Relaxed structures: Cmcm ZrSi2(001) on P63/mmc BaAgP(10-12)

4 cells of ZrSi2(001) on 2 of BaAgP(10-12), with [310] along [1-210]; the film is strained by +0.7% and −3.8% in the plane and +0.8% along its normal. The learned potential PET-MAD placed the film on the substrate, for up to three pairs of terminations. DFT then relaxed up to 6 Å on each side of the interface, with the rest of the substrate held and the rest of the film rigid, and the same atoms of each slab alone.

The interface (32 Ag, 32 Ba, 32 P, 56 Si and 28 Zr atoms), relaxed in r2SCAN+rVV10:
180
Lattice="8.9675 0 0 0 11.7853 0 0 0 48" pbc="T T F"
Ag 2.244 2.497 6.785
Ag 6.727 2.497 6.785
Ba 2.244 5.826 6.79
Ba 6.728 5.826 6.79
P 0.003 8.078 6.761
P 4.487 8.078 6.761
Ba 4.481 11.404 7.072
Ba 8.965 11.404 7.072
P 0.002 3.055 7.436
P 4.486 3.055 7.436
Ag 2.246 9.007 7.434
Ag 6.73 9.007 7.434
Ag 0.003 4.906 9.335
Ag 4.487 4.906 9.335
P 2.244 10.854 9.37
P 6.728 10.854 9.37
Ba 0 8.237 9.942
Ba 4.483 8.237 9.942
Ba 2.24 2.372 9.995
Ba 6.724 2.372 9.995
P 2.243 5.676 10.375
P 6.727 5.676 10.375
Ag 0.004 11.634 10.411
Ag 4.488 11.634 10.411
P 0 1.511 12.357
P 4.484 1.511 12.357
Ag 2.242 7.404 12.357
Ag 6.726 7.404 12.357
Ba 0 4.884 12.844
Ba 4.484 4.884 12.844
Ba 2.242 10.777 12.844
Ba 6.726 10.777 12.844
Ag 2.242 2.364 13.33
Ag 6.726 2.364 13.33
P 0 8.257 13.33
P 4.484 8.257 13.33
P 2.242 4.07 15.278
P 6.726 4.07 15.278
Ag 0 9.963 15.278
Ag 4.484 9.963 15.278
Ba 0 1.55 15.764
Ba 4.484 1.55 15.764
Ba 2.242 7.443 15.764
Ba 6.726 7.443 15.764
Ag 0 4.923 16.251
Ag 4.484 4.923 16.251
P 2.242 10.816 16.251
P 6.726 10.816 16.251
Ag 2.242 0.736 18.198
Ag 6.726 0.736 18.198
P 0 6.629 18.198
P 4.484 6.629 18.198
Ba 2.242 4.109 18.685
Ba 6.726 4.109 18.685
Ba 0 10.002 18.685
Ba 4.484 10.002 18.685
P 0 1.589 19.172
P 4.484 1.589 19.172
Ag 2.242 7.482 19.172
Ag 6.726 7.482 19.172
Ag 0 3.295 21.119
Ag 4.484 3.295 21.119
P 2.242 9.188 21.119
P 6.726 9.188 21.119
Ba 2.242 0.775 21.606
Ba 6.726 0.775 21.606
Ba 0 6.668 21.606
Ba 4.484 6.668 21.606
P 2.242 4.148 22.093
P 6.726 4.148 22.093
Ag 0 10.041 22.093
Ag 4.484 10.041 22.093
P 0.011 11.782 23.91
Ag 2.234 5.888 24.042
Ag 6.727 5.861 23.97
P 4.494 11.715 24.009
Ba 4.448 3.345 24.532
Ba 0.057 3.353 24.572
Ba 6.72 9.205 24.59
Ba 2.228 9.22 24.658
Ag 6.697 0.851 24.869
Ag 2.302 0.79 24.977
P 4.456 6.784 25.07
P 8.963 6.786 25.108
P 6.775 2.611 26.728
P 2.224 2.365 27.042
Ba 8.919 0.107 27.066
Ba 6.691 5.705 27.142
Ba 2.169 5.756 27.422
Ba 4.571 11.631 27.37
Ag 4.384 8.14 27.504
Ag 0.038 8.195 27.654
Ag 4.554 2.858 27.925
P 2.173 9.615 27.926
P 6.752 9.358 28.095
Ag 8.649 3.238 28.651
Si 8.373 1.152 30.038
Zr 2.208 1.574 29.95
Si 3.931 7.236 30.004
Si 2.697 10.508 30.047
Si 1.648 4.281 30.101
Si 6.018 10.228 30.053
Zr 8.925 10.221 30.09
Si 7.162 4.681 30.232
Si 0.444 7.41 30.17
Zr 6.697 7.429 30.155
Si 4.926 1.742 30.272
Zr 4.433 4.484 30.261
Si 1.611 8.998 31.822
Si 3.818 0.219 31.914
Si 0.581 0.412 31.899
Zr 6.604 0.35 31.92
Si 6.095 3.14 31.925
Zr 8.853 3.249 31.921
Si 8.323 6.063 31.918
Zr 2.142 6.232 31.926
Zr 4.359 9.212 31.924
Si 7.244 9.292 31.921
Si 2.764 3.338 31.951
Si 5.009 6.385 31.958
Si 8.306 1.367 33.767
Zr 2.203 1.468 33.801
Si 4.96 1.651 33.785
Si 1.546 4.335 33.782
Zr 4.444 4.427 33.779
Si 7.218 4.598 33.806
Si 3.794 7.302 33.79
Zr 6.703 7.376 33.781
Si 0.501 7.546 33.767
Si 6.041 10.233 33.772
Zr 8.942 10.309 33.754
Si 2.723 10.493 33.77
Si 3.841 0.171 35.631
Si 0.524 0.439 35.631
Zr 6.602 0.358 35.633
Si 6.083 3.118 35.631
Zr 8.844 3.304 35.633
Si 2.766 3.386 35.631
Si 8.325 6.064 35.631
Zr 2.118 6.25 35.633
Si 5.008 6.332 35.631
Si 1.599 9.01 35.631
Zr 4.36 9.197 35.633
Si 7.249 9.278 35.631
Si 4.98 1.656 37.44
Si 7.222 4.603 37.44
Si 0.497 7.549 37.44
Si 2.738 10.495 37.44
Si 8.274 1.4 37.478
Zr 2.22 1.464 37.452
Si 1.549 4.346 37.478
Zr 4.462 4.41 37.452
Si 3.791 7.293 37.478
Zr 6.704 7.356 37.452
Si 6.033 10.239 37.478
Zr 8.946 10.303 37.452
Zr 6.611 0.347 39.35
Si 0.506 0.449 39.319
Zr 8.853 3.293 39.35
Si 2.748 3.395 39.319
Zr 2.127 6.239 39.35
Si 4.989 6.342 39.319
Zr 4.369 9.186 39.35
Si 7.231 9.288 39.319
Si 3.833 0.182 39.356
Si 6.075 3.128 39.356
Si 8.317 6.074 39.356
Si 1.591 9.021 39.356
Si 4.932 1.696 41.019
Si 7.174 4.642 41.019
Si 0.448 7.588 41.019
Si 2.69 10.535 41.019
Zr 2.187 1.48 41.109
Zr 4.429 4.426 41.109
Zr 6.67 7.373 41.109
Zr 8.912 10.319 41.109
Si 8.425 1.255 41.284
Si 1.699 4.201 41.284
Si 3.941 7.148 41.284
Si 6.183 10.094 41.284

The slab of P63/mmc BaAgP(10-12) alone (32 Ag, 32 Ba and 32 P atoms), relaxed in r2SCAN+rVV10:
96
Lattice="8.9675 0 0 0 11.7853 0 0 0 34.56" pbc="T T F"
Ag 2.244 2.497 6.843
Ag 6.727 2.497 6.843
Ba 2.244 5.826 6.848
Ba 6.728 5.826 6.848
P 0.003 8.078 6.82
P 4.487 8.078 6.82
Ba 4.481 11.404 7.131
Ba 8.965 11.404 7.131
P 0.002 3.055 7.494
P 4.486 3.055 7.494
Ag 2.246 9.007 7.492
Ag 6.73 9.007 7.492
Ag 0.003 4.906 9.394
Ag 4.487 4.906 9.394
P 2.244 10.854 9.429
P 6.728 10.854 9.429
Ba 0 8.237 10.001
Ba 4.483 8.237 10.001
Ba 2.24 2.372 10.054
Ba 6.724 2.372 10.054
P 2.243 5.676 10.434
P 6.727 5.676 10.434
Ag 0.004 11.634 10.47
Ag 4.488 11.634 10.47
P 0 1.511 12.415
P 4.484 1.511 12.415
Ag 2.242 7.404 12.415
Ag 6.726 7.404 12.415
Ba 0 4.884 12.902
Ba 4.484 4.884 12.902
Ba 2.242 10.777 12.902
Ba 6.726 10.777 12.902
Ag 2.242 2.364 13.389
Ag 6.726 2.364 13.389
P 0 8.257 13.389
P 4.484 8.257 13.389
P 2.242 4.07 15.336
P 6.726 4.07 15.336
Ag 0 9.963 15.336
Ag 4.484 9.963 15.336
Ba 0 1.55 15.823
Ba 4.484 1.55 15.823
Ba 2.242 7.443 15.823
Ba 6.726 7.443 15.823
Ag 0 4.923 16.31
Ag 4.484 4.923 16.31
P 2.242 10.816 16.31
P 6.726 10.816 16.31
Ag 2.242 0.736 18.257
Ag 6.726 0.736 18.257
P 0 6.629 18.257
P 4.484 6.629 18.257
Ba 2.242 4.109 18.744
Ba 6.726 4.109 18.744
Ba 0 10.002 18.744
Ba 4.484 10.002 18.744
P 0 1.589 19.23
P 4.484 1.589 19.23
Ag 2.242 7.482 19.23
Ag 6.726 7.482 19.23
Ag 0 3.295 21.178
Ag 4.484 3.295 21.178
P 2.242 9.188 21.178
P 6.726 9.188 21.178
Ba 2.242 0.775 21.665
Ba 6.726 0.775 21.665
Ba 0 6.668 21.665
Ba 4.484 6.668 21.665
P 2.242 4.148 22.151
P 6.726 4.148 22.151
Ag 0 10.041 22.151
Ag 4.484 10.041 22.151
Ag 2.242 5.805 24.107
Ag 6.726 5.805 24.107
P 0 11.778 24.14
P 4.484 11.778 24.14
Ba 0 3.283 24.529
Ba 4.483 3.283 24.529
Ba 2.241 9.208 24.569
Ba 6.725 9.208 24.569
P 0 6.593 25.117
P 4.484 6.593 25.117
Ag 2.242 0.753 25.194
Ag 6.725 0.753 25.194
Ag -0.001 8.41 27.033
Ag 4.483 8.41 27.033
P 2.243 2.63 27.068
P 6.726 2.63 27.068
Ba 2.241 6.01 27.425
Ba 6.725 6.01 27.425
P 2.241 9.35 27.734
P 6.725 9.35 27.734
Ba -0.001 11.563 27.74
Ba 4.483 11.563 27.74
Ag 0.001 3.081 27.785
Ag 4.485 3.081 27.785

The strained slab of Cmcm ZrSi2(001) alone (56 Si and 28 Zr atoms), relaxed in r2SCAN+rVV10:
84
Lattice="8.9675 0 0 0 11.7853 0 0 0 25.6" pbc="T T F"
Si 8.416 1.292 7.159
Si 1.69 4.238 7.159
Si 3.932 7.184 7.159
Si 6.174 10.131 7.159
Zr 2.184 1.508 7.298
Zr 4.426 4.455 7.298
Zr 6.668 7.401 7.298
Zr 8.91 10.348 7.298
Si 4.934 1.721 7.372
Si 7.176 4.668 7.372
Si 0.451 7.614 7.372
Si 2.693 10.56 7.372
Si 3.836 0.205 9.046
Si 6.078 3.152 9.046
Si 8.319 6.098 9.046
Si 1.594 9.044 9.046
Zr 6.622 0.352 9.068
Si 0.52 0.454 9.095
Zr 8.863 3.299 9.068
Si 2.762 3.4 9.095
Zr 2.138 6.245 9.068
Si 5.004 6.345 9.094
Zr 4.38 9.191 9.068
Si 7.246 9.292 9.095
Si 8.277 1.41 10.941
Si 1.551 4.356 10.941
Si 3.793 7.303 10.941
Si 6.035 10.249 10.941
Zr 2.203 1.494 10.958
Si 4.977 1.676 10.953
Zr 4.444 4.44 10.958
Si 7.219 4.623 10.953
Zr 6.686 7.387 10.958
Si 0.493 7.569 10.953
Zr 8.928 10.333 10.958
Si 2.735 10.515 10.953
Si 3.84 0.185 12.802
Zr 6.6 0.372 12.804
Si 0.522 0.453 12.802
Si 6.081 3.132 12.802
Zr 8.842 3.318 12.804
Si 2.764 3.4 12.802
Si 8.323 6.078 12.802
Zr 2.116 6.264 12.804
Si 5.006 6.346 12.802
Si 1.598 9.024 12.802
Zr 4.358 9.211 12.804
Si 7.248 9.292 12.802
Si 8.273 1.414 14.649
Zr 2.219 1.478 14.622
Si 4.979 1.671 14.611
Si 1.547 4.361 14.649
Zr 4.46 4.424 14.622
Si 7.221 4.617 14.611
Si 3.789 7.307 14.649
Zr 6.702 7.37 14.622
Si 0.495 7.563 14.611
Si 6.031 10.253 14.649
Zr 8.944 10.317 14.622
Si 2.737 10.509 14.611
Si 3.831 0.196 16.527
Zr 6.61 0.361 16.52
Si 0.504 0.463 16.49
Si 6.073 3.142 16.527
Zr 8.852 3.307 16.52
Si 2.746 3.41 16.49
Si 8.315 6.088 16.527
Zr 2.126 6.254 16.52
Si 4.988 6.356 16.49
Si 1.589 9.035 16.527
Zr 4.368 9.2 16.52
Si 7.23 9.302 16.49
Si 4.931 1.71 18.19
Si 7.172 4.656 18.19
Si 0.447 7.603 18.19
Si 2.689 10.549 18.19
Zr 2.185 1.494 18.28
Zr 4.427 4.44 18.28
Zr 6.669 7.387 18.28
Zr 8.911 10.333 18.28
Si 8.423 1.269 18.455
Si 1.697 4.216 18.455
Si 3.939 7.162 18.455
Si 6.181 10.108 18.455
